Relaxed point defects in Cu3PSe4 (Pmn21)

Each is one defect in a periodic cell, named by the atoms that it adds and removes. Nearby atoms may have rearranged, and its site needn't be the most stable one. Unless it was free, the lattice is the bulk crystal's, which may come from another functional.

One Se vacancy (Cu24P8Se31), loosely relaxed in r2SCAN:
63
Lattice="7.6747 6.6686 -6.3768 7.6747 -6.6686 -6.3768 -7.6747 6.6686 -6.3768" pbc="T T T"
P 7.671 5.718 -15.901
Se 5.88 4.398 -15.247
Se 9.465 4.403 -15.244
Se 3.898 7.74 -15.078
Cu 5.735 4.468 -12.883
Cu 9.613 4.473 -12.882
Cu 1.924 11.15 -12.855
Cu 7.673 1.023 -12.814
P 3.832 1.139 -12.808
P 11.513 1.142 -12.807
Cu 1.952 4.506 -12.84
P 3.837 7.799 -12.786
Cu 0 0.915 -12.713
Se 1.964 2.234 -12.059
Se 5.685 2.217 -12.042
Se 9.662 2.219 -12.045
Se 3.865 5.705 -11.998
Se 1.988 8.896 -12.045
Se 7.673 5.412 -11.875
Se -0.002 5.471 -11.887
Se -0.002 12.065 -11.813
Cu -2.374 2.53 -9.802
Cu 2.367 2.533 -9.801
Cu 5.693 2.109 -9.661
Cu 9.659 2.109 -9.663
Cu -1.92 8.818 -9.664
Cu 1.914 8.825 -9.667
Cu 3.798 -1.152 -9.59
Cu 11.546 -1.156 -9.594
P 7.673 -1.134 -9.591
P 7.674 5.44 -9.589
P -0.001 5.557 -9.619
Cu 3.832 5.644 -9.594
Se 5.799 4.376 -8.852
Se 9.551 4.375 -8.85
Se 5.838 -2.247 -8.844
Se 9.509 -2.246 -8.84
Se 7.676 0.97 -8.826
Se -1.84 4.512 -8.766
Se 1.84 4.515 -8.763
Se -0.001 7.652 -8.837
Se 3.776 1.076 -8.701
Se -3.871 7.867 -8.699
Se 3.862 7.868 -8.699
Cu 5.721 -2.164 -6.469
Cu 5.749 4.479 -6.479
Cu 7.674 1.02 -6.428
P 3.833 1.133 -6.41
Cu -1.964 4.564 -6.389
Cu 1.962 4.564 -6.387
Se 5.709 -4.434 -5.682
Cu -0.005 1.072 -5.748
Se 5.685 2.226 -5.665
Se -2.007 2.285 -5.657
Se 1.999 2.282 -5.661
Se 3.81 -0.961 -5.623
Se -3.882 5.723 -5.612
Se 3.881 5.724 -5.615
Se 0 5.492 -5.478
Cu -1.827 2.155 -3.276
Cu 1.822 2.162 -3.282
Cu 3.841 -1.025 -3.22
Se 0.001 0.875 -2.384

One Se vacancy (Cu24P8Se31), relaxed in HSE06:
63
Lattice="7.6747 6.6686 -6.3768 7.6747 -6.6686 -6.3768 -7.6747 6.6686 -6.3768" pbc="T T T"
P 7.63 5.483 -15.979
Se 5.837 4.381 -15.257
Se 9.481 4.464 -15.253
Se 3.818 7.845 -15.026
Cu 5.706 4.54 -12.872
Cu 9.652 4.512 -12.861
Cu 7.659 0.988 -12.831
P 3.829 1.177 -12.802
P 11.505 1.209 -12.769
Cu 1.89 4.542 -12.775
P 3.808 7.85 -12.793
Cu 1.996 11.203 -12.844
Cu -0.018 7.608 -12.731
Se 5.657 2.247 -12.088
Se 1.987 8.909 -12.065
Se 1.999 2.233 -12.048
Se 9.664 2.227 -12.031
Se 3.832 5.779 -11.996
Se -0.033 5.438 -11.754
Se 7.694 5.42 -11.837
Se 0.027 12.132 -11.838
Cu 1.908 1.575 -9.802
Cu 5.87 2.147 -9.722
Cu 4.449 6.069 -9.728
Cu -1.897 8.722 -9.654
Cu 1.71 8.841 -9.679
P 7.625 -1.158 -9.569
Cu 11.487 -1.046 -9.58
Cu 3.793 -0.884 -9.577
Cu -1.946 2.223 -9.65
Cu 9.559 2.166 -9.641
P 7.733 5.495 -9.603
Cu -3.79 5.728 -9.587
P 0.169 5.322 -9.484
Se 5.787 -2.229 -8.881
Se 5.917 4.42 -8.877
Se -1.859 4.477 -8.876
Se 9.559 4.465 -8.865
Se 9.451 -2.226 -8.821
Se -0.102 0.893 -8.821
Se 7.675 0.911 -8.774
Se -0.047 7.488 -8.834
Se -3.91 7.935 -8.653
Se 3.886 1.334 -8.64
Se 3.708 7.979 -8.624
Cu 5.737 -2.115 -6.492
Cu -1.947 4.512 -6.508
Cu 5.809 4.463 -6.505
Cu 7.637 -5.662 -6.395
Cu -0.104 0.941 -6.409
P 3.821 1.173 -6.411
Cu 2.088 4.496 -5.798
Se 5.651 -4.391 -5.672
Se -2.044 2.237 -5.66
Se 1.937 2.176 -5.719
Se 5.637 2.223 -5.655
Se 3.839 -0.891 -5.633
Se -3.81 5.782 -5.624
Se 3.993 5.798 -5.628
Se -0.029 5.478 -5.429
Cu -1.955 2.086 -3.274
Cu 1.81 2.186 -3.315
Se -0.025 0.897 -2.441

One interstitial F atom (Cu24FP8Se32, charge -1), loosely relaxed in r2SCAN:
65
Lattice="7.6747 6.6686 -6.3768 7.6747 -6.6686 -6.3768 -7.6747 6.6686 -6.3768" pbc="T T T"
P 7.683 5.486 -15.973
Cu 3.831 5.656 -15.931
Se 5.856 4.436 -15.195
Se 9.552 4.433 -15.195
Se 3.837 7.858 -15.009
F 3.837 3.484 -13.766
Cu 7.68 1.024 -12.754
P 3.835 1.281 -12.838
Cu 1.985 4.491 -12.783
Cu 5.689 4.486 -12.801
Cu 9.583 4.514 -12.806
Cu 1.975 11.21 -12.807
P 11.51 1.162 -12.749
Cu 0.005 7.703 -12.734
P 3.836 7.867 -12.725
Se 1.933 2.211 -11.958
Se 5.737 2.212 -11.957
Se 9.658 2.241 -11.993
Se 1.978 8.953 -11.988
Se 3.841 5.816 -11.912
Se 0 12.134 -11.869
Se 0.034 5.484 -11.847
Se 7.633 5.48 -11.849
P 7.664 -1.184 -9.594
Cu 3.837 -1.017 -9.63
Cu -1.892 2.139 -9.616
Cu 1.873 2.128 -9.593
Cu 5.803 2.128 -9.592
Cu 9.565 2.14 -9.617
P -0.005 5.515 -9.58
P 7.677 5.514 -9.582
Cu -1.942 8.831 -9.629
Cu 1.891 8.829 -9.606
Cu 3.836 5.646 -9.528
Se 5.796 -2.236 -8.817
Se 9.489 -2.236 -8.807
Se -0.017 0.91 -8.764
Se 7.692 0.909 -8.763
Se -1.829 4.398 -8.808
Se 1.849 4.42 -8.821
Se 5.825 4.42 -8.821
Se 9.502 4.397 -8.807
Se -0.017 7.611 -8.778
Se 3.838 1.18 -8.663
Se -3.838 7.714 -8.736
Se 3.837 7.86 -8.636
Cu 7.662 -5.648 -6.378
Cu 5.762 -2.159 -6.43
Cu -0.009 1.033 -6.358
P 3.836 1.143 -6.394
Cu -1.973 4.54 -6.43
Cu 1.95 4.51 -6.445
Cu 5.722 4.509 -6.447
Se 5.689 -4.428 -5.614
Se 3.836 -0.966 -5.613
Se 1.989 2.242 -5.633
Se 5.683 2.243 -5.631
Se -1.98 2.284 -5.609
Se 3.837 5.73 -5.575
Se -3.837 5.809 -5.646
Se -0.001 5.469 -5.49
Cu 1.941 2.165 -3.254
Cu 3.836 -1.141 -3.213
Cu -1.891 2.159 -3.227
Se 0.017 0.942 -2.402

One interstitial F atom (Cu24FP8Se32, charge +1), loosely relaxed in r2SCAN:
65
Lattice="7.6747 6.6686 -6.3768 7.6747 -6.6686 -6.3768 -7.6747 6.6686 -6.3768" pbc="T T T"
P 7.74 5.007 -16.136
F 7.816 6.52 -15.624
Se 5.82 4.342 -15.213
Se 9.621 4.274 -15.205
Se 3.713 7.74 -15.037
Cu 1.929 11.065 -12.926
Cu 7.652 0.983 -12.793
P 3.823 1.151 -12.762
P 11.514 1.156 -12.771
Cu 1.959 4.471 -12.779
Cu 5.869 4.469 -12.819
Cu 9.574 4.453 -12.808
P 3.803 7.813 -12.763
Cu 0.012 0.994 -12.7
Se 3.91 5.696 -12.056
Se 1.968 2.229 -11.964
Se 5.69 2.217 -12.009
Se 9.626 2.195 -12.015
Se 7.715 5.675 -11.961
Se 1.928 8.845 -12.043
Se -0.004 12.02 -11.972
Se 0.044 5.487 -11.823
P 7.705 5.512 -9.654
Cu 4.082 5.782 -9.705
Cu 1.953 8.719 -9.668
Cu -1.979 8.787 -9.68
P 7.692 -1.165 -9.575
Cu 11.532 -1.103 -9.621
Cu 3.854 -1.039 -9.593
Cu 5.625 2.072 -9.63
Cu 9.496 2.105 -9.639
Cu -2.239 2.257 -9.641
Cu 1.903 2.538 -9.581
P 0.165 5.633 -9.572
Se 5.853 4.379 -8.915
Se 9.55 4.37 -8.924
Se 9.544 -2.261 -8.788
Se 5.843 -2.205 -8.786
Se 7.593 0.934 -8.812
Se 2.075 4.797 -8.782
Se -0.024 7.708 -8.813
Se 3.634 1.168 -8.691
Se -1.756 4.461 -8.677
Se -3.85 7.75 -8.681
Se 3.932 7.905 -8.649
Se -0.209 2.29 -8.54
Cu 5.721 4.426 -6.544
Cu 5.781 -2.189 -6.39
Cu 7.631 0.98 -6.436
P 3.794 1.146 -6.397
Cu -0.158 1.348 -6.379
Cu 1.986 4.548 -6.397
Cu -2.034 4.552 -6.334
Se 5.681 2.197 -5.686
Se 5.694 -4.45 -5.598
Se 3.836 -0.978 -5.645
Se 2.018 2.274 -5.595
Se -3.933 5.724 -5.602
Se 3.903 5.719 -5.619
Se -2.141 2.326 -5.466
Se 0 5.451 -5.462
Cu 3.872 -1.092 -3.254
Cu 1.929 2.166 -3.232
Cu -1.768 2.21 -3.111
Se 0.057 0.89 -2.358

One interstitial F atom (Cu24FP8Se32, atomic moments summing to 0.8 μB), loosely relaxed in r2SCAN:
65
Lattice="7.6747 6.6686 -6.3768 7.6747 -6.6686 -6.3768 -7.6747 6.6686 -6.3768" pbc="T T T"
P 7.731 4.998 -16.193
F 7.841 6.513 -15.79
Se 9.597 4.263 -15.219
Se 5.826 4.368 -15.23
Se 3.851 7.823 -15.056
Cu 1.963 11.056 -12.938
Cu 7.673 0.959 -12.795
P 3.797 1.157 -12.756
P 11.539 1.151 -12.766
Cu 5.825 4.433 -12.826
Cu 9.548 4.435 -12.822
Cu 1.947 4.476 -12.756
P 3.832 7.807 -12.783
Cu 0.006 0.959 -12.695
Se 3.905 5.693 -12.055
Se 5.689 2.186 -12.01
Se 9.651 2.182 -12.01
Se 1.955 8.83 -12.046
Se -0.011 11.966 -12.035
Se 1.947 2.222 -11.917
Se 7.682 5.592 -11.923
Se 0.005 5.475 -11.833
Cu 4.007 5.797 -9.69
Cu 1.958 8.69 -9.669
Cu -1.965 8.784 -9.66
P 7.679 -1.136 -9.591
Cu 3.831 -1.05 -9.603
Cu 11.509 -1.041 -9.604
Cu 5.65 2.086 -9.634
Cu 9.568 2.086 -9.634
Cu -1.986 2.371 -9.559
P 7.683 5.473 -9.621
P 0.042 5.604 -9.569
Cu 1.925 2.472 -9.536
Se 5.802 4.383 -8.909
Se 9.557 4.379 -8.921
Se 5.843 -2.206 -8.797
Se 9.521 -2.203 -8.772
Se 7.622 0.957 -8.81
Se -1.918 4.674 -8.793
Se 2.008 4.789 -8.813
Se -0.021 7.698 -8.812
Se 3.688 1.155 -8.674
Se -3.906 7.882 -8.654
Se 3.949 7.927 -8.644
Se -0.055 2.189 -8.316
Cu 5.675 4.4 -6.55
Cu 5.75 -2.205 -6.404
Cu 7.653 0.979 -6.426
P 3.806 1.135 -6.388
Cu -2.005 4.548 -6.423
Cu 1.988 4.54 -6.442
Cu -0.093 1.168 -6.265
Se 3.799 -0.984 -5.662
Se 5.693 2.176 -5.669
Se 5.714 -4.458 -5.551
Se 2.062 2.283 -5.563
Se -3.916 5.72 -5.608
Se 3.892 5.718 -5.601
Se -2.129 2.315 -5.511
Se -0.002 5.431 -5.485
Cu 3.754 -0.935 -3.283
Cu -1.763 2.204 -3.176
Cu 1.853 2.232 -3.207
Se 0.042 0.872 -2.354

One interstitial B atom (BCu24P8Se32, charge +1), loosely relaxed in r2SCAN:
65
Lattice="7.6747 6.6686 -6.3768 7.6747 -6.6686 -6.3768 -7.6747 6.6686 -6.3768" pbc="T T T"
P 7.672 5.438 -15.966
Se 5.792 4.403 -15.271
Se 9.554 4.405 -15.267
Se 4.001 7.977 -15.089
P 4 1.093 -12.899
P 11.343 1.092 -12.9
Cu 5.778 4.451 -12.888
Cu 9.571 4.457 -12.883
Cu 2.011 11.255 -12.866
Cu 7.675 0.952 -12.787
Cu 1.859 4.655 -12.825
P 3.862 7.815 -12.824
Se 5.792 2.201 -12.061
Se 9.556 2.204 -12.06
Se 3.878 5.682 -12.065
Se 2.029 8.955 -12.108
Se 1.812 2.406 -11.869
Se -0.003 12.061 -11.899
Se 7.672 5.458 -11.838
Se 0 5.739 -11.843
B -0.003 2.328 -11.142
Cu 1.872 8.848 -9.752
Cu 5.713 2.069 -9.67
Cu 9.639 2.073 -9.67
Cu 3.883 5.584 -9.665
Cu -1.88 8.843 -9.75
P 7.674 -1.17 -9.577
Cu 3.863 -0.913 -9.596
Cu 11.486 -0.908 -9.592
P 7.674 5.463 -9.572
P -0.002 5.62 -9.59
Cu -1.382 2.23 -9.517
Cu 1.392 2.222 -9.523
Se 5.824 4.375 -8.857
Se 9.523 4.374 -8.852
Se 5.797 -2.209 -8.804
Se 9.552 -2.207 -8.806
Se 7.675 0.943 -8.841
Se -1.846 4.522 -8.812
Se 1.841 4.518 -8.812
Se -0.002 7.703 -8.797
Se -3.745 7.776 -8.769
Se 3.737 7.778 -8.771
Se 3.676 1.302 -8.713
Se 0.001 0.714 -8.397
Cu 7.673 1.222 -6.465
Cu -1.913 4.485 -6.462
Cu 1.916 4.486 -6.461
Cu 5.66 4.581 -6.494
Cu 7.671 -5.734 -6.382
Cu 5.818 -2.019 -6.447
P 3.807 1.145 -6.446
Cu -0.007 1.109 -5.96
Se 3.799 -0.986 -5.689
Se 5.641 2.285 -5.729
Se -2.034 2.266 -5.562
Se 2.026 2.263 -5.567
Se -3.767 5.715 -5.623
Se 3.769 5.716 -5.62
Se 5.852 -4.265 -5.486
Se 0.001 5.432 -5.487
Cu 3.785 -1.083 -3.289
Cu -1.939 2.162 -3.163
Cu 1.935 2.166 -3.166
Se 0 0.928 -2.392

One interstitial B atom (BCu24P8Se32, charge -1), loosely relaxed in r2SCAN:
65
Lattice="7.6747 6.6686 -6.3768 7.6747 -6.6686 -6.3768 -7.6747 6.6686 -6.3768" pbc="T T T"
P 7.675 5.531 -15.973
Cu 3.803 5.75 -15.865
Se 5.812 4.472 -15.21
Se 9.539 4.473 -15.207
Se 3.831 7.984 -15.052
Cu 7.917 0.673 -12.903
Cu 6.035 4.303 -12.87
Cu 2.072 11.354 -12.859
P 11.504 1.18 -12.845
P 3.471 1.413 -12.797
Cu 1.771 4.359 -12.845
Cu 9.574 4.522 -12.82
P 3.783 7.753 -12.762
Cu 0.036 7.868 -12.664
Se 9.656 2.224 -12.094
B 4.634 2.775 -12.097
Se 2.016 9.075 -12.081
Se 3.858 -0.677 -11.982
Se 1.479 2.084 -12.043
Se 0.001 5.596 -11.907
Se 7.7 5.677 -11.896
Se -0.013 11.998 -11.856
Se 3.914 4.593 -11.807
Se 6.433 2.184 -11.719
Cu 1.827 2.123 -9.665
Cu -1.907 2.195 -9.705
Cu 9.581 2.21 -9.711
Cu 1.91 8.891 -9.712
P 7.662 -1.161 -9.577
Cu 3.81 -0.915 -9.587
P -0.026 5.554 -9.64
P 7.665 5.57 -9.623
Cu -1.943 8.873 -9.603
Cu 3.865 5.484 -9.528
Cu 5.975 2.177 -9.39
Se 1.771 4.417 -8.851
Se -1.887 4.466 -8.908
Se 9.514 4.463 -8.866
Se 5.776 -2.198 -8.836
Se 9.522 -2.229 -8.818
Se -0.057 0.956 -8.785
Se 0.001 7.644 -8.841
Se 3.812 7.799 -8.779
Se 7.816 0.891 -8.687
Se 3.859 1.296 -8.693
Se 5.886 4.463 -8.725
Se -3.921 7.909 -8.689
Cu -2.108 4.638 -6.555
Cu 7.397 -5.903 -6.525
Cu 5.746 -2.13 -6.457
Cu 1.965 4.623 -6.502
Cu -0.089 1.226 -6.378
P 3.804 1.185 -6.418
Cu 5.626 4.574 -6.377
Se 5.667 -4.429 -5.712
Se 1.976 2.322 -5.696
Se -2.099 2.377 -5.721
Se 3.817 -0.926 -5.632
Se 5.636 2.276 -5.618
Se 3.791 5.797 -5.551
Se -0.053 5.271 -5.475
Cu -1.982 2.231 -3.352
Cu 1.857 2.218 -3.327
Cu 3.788 -0.979 -3.225
Se -0.063 0.995 -2.498

One interstitial B atom (BCu24P8Se32, atomic moments summing to 2.5 μB), loosely relaxed in r2SCAN:
65
Lattice="7.6747 6.6686 -6.3768 7.6747 -6.6686 -6.3768 -7.6747 6.6686 -6.3768" pbc="T T T"
P 7.655 5.502 -15.943
Cu 3.825 5.653 -15.884
Se 5.823 4.404 -15.219
Se 9.515 4.443 -15.107
Se 3.819 7.87 -15.009
Cu 8.13 0.604 -12.889
P 4.364 2.232 -12.942
Cu 5.612 4.326 -12.788
Cu 1.822 11.074 -12.825
P 11.552 1.151 -12.714
Cu 1.96 4.347 -12.74
Cu 9.594 4.509 -12.708
Cu -0.049 7.651 -12.708
P 3.811 7.812 -12.729
Se 6.459 2.141 -12.132
Se 1.528 2.114 -11.995
Se 9.709 2.19 -11.981
Se 1.947 8.847 -11.963
Se -0.011 5.437 -11.856
Se 7.599 5.52 -11.881
Se 3.801 5.703 -11.926
Se -0.105 12.003 -11.852
B 3.328 1.118 -11.774
Se 3.783 1.262 -9.775
Cu 5.921 2.231 -9.81
Cu 3.804 -1.15 -9.661
Cu -1.819 8.833 -9.719
Cu 9.524 2.134 -9.584
Cu -1.886 2.166 -9.562
Cu 1.589 2.241 -9.595
P 0.015 5.497 -9.594
P 7.648 5.52 -9.601
Cu 1.96 8.869 -9.574
P 7.658 -1.165 -9.526
Cu 3.835 5.634 -9.527
Cu -3.819 5.675 -9.412
Se 9.523 -2.233 -8.759
Se -1.833 4.44 -8.763
Se 1.865 4.428 -8.772
Se 5.806 4.398 -8.83
Se 9.499 4.43 -8.825
Se 0.061 7.582 -8.832
Se 5.793 -2.21 -8.734
Se 7.629 0.943 -8.724
Se -0.065 0.896 -8.635
Se 3.883 7.851 -8.627
Se -3.696 7.965 -8.637
P 3.801 1.056 -6.531
Cu 5.591 4.435 -6.458
Cu 7.446 -5.87 -6.436
Cu 1.946 4.495 -6.395
Cu -2.136 4.631 -6.393
Cu 5.644 -2.163 -6.333
Cu -0.019 1.119 -6.219
Se 5.645 2.182 -5.687
Se -4.077 5.765 -5.682
Se 5.704 -4.464 -5.583
Se 2.02 2.215 -5.573
Se -2.05 2.299 -5.596
Se 3.808 5.717 -5.541
Se 3.79 -0.939 -5.441
Se -0.071 5.277 -5.434
Cu -1.862 2.194 -3.198
Cu 2.006 2.189 -3.189
Se 0.04 0.933 -2.411

One interstitial C atom (CCu24P8Se32, charge +2), loosely relaxed in r2SCAN:
65
Lattice="7.6747 6.6686 -6.3768 7.6747 -6.6686 -6.3768 -7.6747 6.6686 -6.3768" pbc="T T T"
P 7.761 4.533 -16.332
C 6.907 5.769 -15.426
Se 9.78 4.336 -15.286
Se 3.78 8.014 -15.056
Se 5.384 4.834 -14.86
Cu 2.012 11.124 -12.983
Cu 9.612 4.515 -12.908
Cu 7.729 1.035 -12.833
P 11.545 1.128 -12.764
P 3.865 1.191 -12.833
Cu 1.887 4.477 -12.809
P 3.823 7.843 -12.751
Cu -0.005 1.034 -12.738
Cu -0.024 7.727 -12.723
Cu 5.565 4.538 -12.481
Se 9.678 2.242 -12.061
Se 0.091 12.077 -12.059
Se 1.972 2.223 -12.016
Se 5.728 2.215 -12.018
Se 1.996 8.922 -12.03
Se -0.038 5.505 -11.873
Se 7.658 5.471 -11.886
Se 3.667 5.774 -11.86
Cu 3.9 -0.909 -9.673
Cu 9.476 2.163 -9.696
Cu 2.199 8.74 -9.651
P 7.623 -1.149 -9.603
Cu 11.176 -0.8 -9.591
Cu 1.685 1.965 -9.635
Cu 5.758 2.089 -9.649
Cu -1.94 2.281 -9.594
P 7.689 5.509 -9.61
P -0.015 5.552 -9.599
Cu 3.768 5.449 -9.468
Cu -1.521 9.414 -9.523
Se 9.587 4.464 -8.968
Se 5.854 4.368 -8.855
Se 5.768 -2.21 -8.844
Se 9.445 -2.243 -8.812
Se 7.648 0.936 -8.768
Se 1.747 4.315 -8.842
Se -1.887 4.544 -8.818
Se 0.165 7.679 -8.836
Se -0.229 0.827 -8.663
Se 3.757 1.253 -8.706
Se -3.606 8.037 -8.738
Se 4.014 7.676 -8.636
Cu 1.95 4.502 -6.472
Cu 5.746 4.481 -6.472
Cu 5.709 -2.143 -6.448
P 3.818 1.179 -6.408
Cu -1.933 4.527 -6.434
Cu -0.078 1.07 -6.257
Se -3.844 5.752 -5.686
Se 5.713 -4.423 -5.61
Se 3.8 -0.931 -5.642
Se 1.97 2.247 -5.641
Se -2.027 2.287 -5.574
Se 5.667 2.253 -5.597
Se 3.846 5.707 -5.574
Se 0.007 5.496 -5.502
Cu 2.017 2.148 -3.26
Cu 3.839 -0.845 -3.243
Cu -1.804 2.177 -3.191
Se 0.102 0.944 -2.406

One interstitial C atom (CCu24P8Se32), loosely relaxed in r2SCAN:
65
Lattice="7.6747 6.6686 -6.3768 7.6747 -6.6686 -6.3768 -7.6747 6.6686 -6.3768" pbc="T T T"
P 7.657 5.146 -15.903
Se 5.711 4.109 -15.376
Se 9.609 4.114 -15.378
Se 3.856 7.761 -15.076
C 7.659 6.433 -14.721
Cu 5.742 4.402 -13
Cu 9.595 4.399 -13.005
Se 7.668 5.869 -12.888
Cu 7.655 1.031 -12.753
P 3.838 1.159 -12.777
P 11.486 1.158 -12.777
Cu 1.998 4.56 -12.783
P 3.851 7.807 -12.782
Cu 1.859 11.119 -12.759
Cu -0.008 1.054 -12.712
Se 1.946 8.802 -12.076
Se 9.621 2.247 -11.99
Se 1.991 2.273 -12.038
Se 5.7 2.253 -11.981
Se 3.958 5.693 -11.997
Se -0.017 5.411 -11.848
Se -0.008 12.196 -11.773
Cu -2.087 2.321 -9.679
Cu 2.047 2.32 -9.679
P 7.659 5.464 -9.738
Cu -1.956 8.53 -9.738
Cu 1.921 8.532 -9.73
Cu 3.783 -1.094 -9.59
P 7.656 -1.148 -9.573
Cu 11.527 -1.111 -9.606
Cu 5.708 2.155 -9.599
Cu 9.613 2.163 -9.608
P -0.018 5.491 -9.577
Cu 3.929 5.599 -9.604
Se 5.804 -2.224 -8.801
Se 9.511 -2.219 -8.794
Se 7.664 0.948 -8.834
Se 5.847 4.394 -8.78
Se 9.468 4.396 -8.772
Se -1.921 4.511 -8.796
Se 1.888 4.512 -8.797
Se -0.019 7.572 -8.785
Se 3.782 1.105 -8.694
Se -0.02 1.555 -8.689
Se -3.911 7.796 -8.662
Se 3.887 7.802 -8.663
Cu 7.654 0.922 -6.458
Cu 5.643 -2.106 -6.417
P 3.79 1.142 -6.401
Cu 5.8 4.461 -6.393
Cu -1.993 4.572 -6.424
Cu 1.939 4.585 -6.426
Cu -0.009 1.681 -6.224
Se 5.662 -4.394 -5.667
Se 5.698 2.144 -5.707
Se 3.688 -0.974 -5.62
Se -3.903 5.745 -5.6
Se 3.868 5.739 -5.614
Se -2.13 2.369 -5.491
Se 2.105 2.383 -5.49
Se -0.029 5.488 -5.468
Cu 3.711 -1.074 -3.229
Cu -1.809 2.174 -3.128
Cu 1.797 2.183 -3.124
Se -0.006 0.832 -2.342

One interstitial C atom (CCu24P8Se32, charge -2), loosely relaxed in r2SCAN:
65
Lattice="7.6747 6.6686 -6.3768 7.6747 -6.6686 -6.3768 -7.6747 6.6686 -6.3768" pbc="T T T"
P 7.66 4.71 -15.852
Se 5.307 4.26 -15.374
Se 10.02 4.272 -15.382
Se 3.829 7.979 -15.06
C 7.657 6.131 -14.781
Cu 5.626 4.381 -13.021
Cu 9.708 4.376 -13.031
Se 7.664 5.688 -12.905
Cu 7.655 1.001 -12.799
P 3.838 1.145 -12.799
P 11.478 1.144 -12.807
Cu 2.039 4.579 -12.815
P 3.843 7.828 -12.755
Cu 1.792 11.122 -12.778
Cu -0.02 1.018 -12.686
Se 1.991 2.266 -12.052
Se 5.705 2.241 -12.009
Se 9.615 2.236 -12.012
Se 1.944 8.835 -12.04
Se -0.019 5.383 -11.877
Se 3.945 5.726 -11.937
Se -0.023 12.153 -11.678
Cu 3.881 -0.78 -9.692
Cu 11.453 -0.784 -9.676
Cu -1.979 2.29 -9.689
Cu 1.944 2.295 -9.699
P 7.66 5.547 -9.736
Cu -2.032 8.664 -9.67
Cu 1.994 8.681 -9.671
Cu 5.828 2.148 -9.635
Cu 9.496 2.161 -9.634
P -0.019 5.561 -9.601
P 7.662 -1.274 -9.484
Cu 3.895 5.494 -9.538
Se 5.614 -2.155 -8.833
Se 9.709 -2.157 -8.823
Se 7.665 0.884 -8.8
Se 5.889 4.403 -8.789
Se 9.435 4.411 -8.788
Se -1.85 4.484 -8.78
Se 1.821 4.487 -8.788
Se -0.016 7.686 -8.827
Se -0.014 1.269 -8.724
Se 3.809 1.311 -8.685
Se -3.93 7.714 -8.668
Se 3.891 7.715 -8.677
Cu 5.607 -2.11 -6.449
Cu 7.66 0.91 -6.427
P 3.8 1.157 -6.379
Cu 5.835 4.453 -6.398
Cu -1.953 4.555 -6.398
Cu 1.921 4.571 -6.409
Cu -0.022 1.481 -6.26
Se 5.647 -4.41 -5.666
Se 5.702 2.163 -5.662
Se -3.904 5.738 -5.653
Se 3.71 -0.949 -5.561
Se 3.87 5.744 -5.64
Se -2.085 2.341 -5.496
Se 2.05 2.349 -5.513
Se -0.017 5.487 -5.419
Cu 3.757 -1.169 -3.158
Cu -1.875 2.228 -3.107
Cu 1.852 2.233 -3.122
Se -0.009 0.934 -2.329

One interstitial C atom (CCu24P8Se32, charge -1, atomic moments summing to 0.7 μB), loosely relaxed in r2SCAN:
65
Lattice="7.6747 6.6686 -6.3768 7.6747 -6.6686 -6.3768 -7.6747 6.6686 -6.3768" pbc="T T T"
P 7.656 4.936 -15.896
Se 5.478 4.188 -15.39
Se 9.834 4.192 -15.375
Se 3.857 7.843 -15.07
C 7.653 6.292 -14.775
Cu 5.641 4.396 -13.022
Cu 9.621 4.404 -13.007
Se 7.636 5.787 -12.938
Cu 7.661 1.026 -12.776
P 3.848 1.154 -12.796
P 11.476 1.16 -12.797
Cu 2.022 4.563 -12.806
P 3.852 7.818 -12.77
Cu 1.845 11.127 -12.752
Cu -0.002 1.047 -12.707
Se 1.951 8.816 -12.059
Se 2.004 2.265 -12.038
Se 5.703 2.252 -11.991
Se 9.621 2.252 -11.991
Se 3.941 5.718 -11.955
Se -0.018 5.397 -11.873
Se -0.012 12.189 -11.736
P 7.659 5.488 -9.773
Cu -2.036 2.304 -9.689
Cu 2.002 2.32 -9.678
Cu -1.987 8.6 -9.696
Cu 1.959 8.608 -9.7
Cu 3.859 -0.966 -9.617
Cu 11.447 -0.978 -9.635
Cu 5.756 2.169 -9.612
Cu 9.585 2.17 -9.612
P -0.016 5.534 -9.6
Cu 3.917 5.552 -9.559
P 7.66 -1.195 -9.545
Se 5.728 -2.191 -8.797
Se 9.589 -2.213 -8.812
Se 7.67 0.928 -8.835
Se 5.874 4.41 -8.768
Se 9.444 4.41 -8.763
Se -1.875 4.498 -8.787
Se 1.85 4.512 -8.79
Se -0.012 7.63 -8.809
Se 3.793 1.193 -8.692
Se -0.017 1.423 -8.72
Se -3.927 7.743 -8.671
Se 3.898 7.759 -8.67
Cu 7.666 0.92 -6.456
Cu 5.608 -2.105 -6.415
P 3.799 1.147 -6.395
Cu 5.816 4.449 -6.377
Cu -1.971 4.552 -6.406
Cu 1.934 4.586 -6.416
Cu -0.004 1.567 -6.223
Se 5.653 -4.407 -5.668
Se 5.704 2.141 -5.679
Se 3.678 -0.955 -5.583
Se -3.891 5.75 -5.614
Se 3.871 5.754 -5.626
Se -2.101 2.345 -5.482
Se 2.086 2.365 -5.505
Se -0.022 5.495 -5.458
Cu 3.731 -1.136 -3.188
Cu -1.829 2.208 -3.096
Cu 1.803 2.18 -3.129
Se -0.013 0.851 -2.338
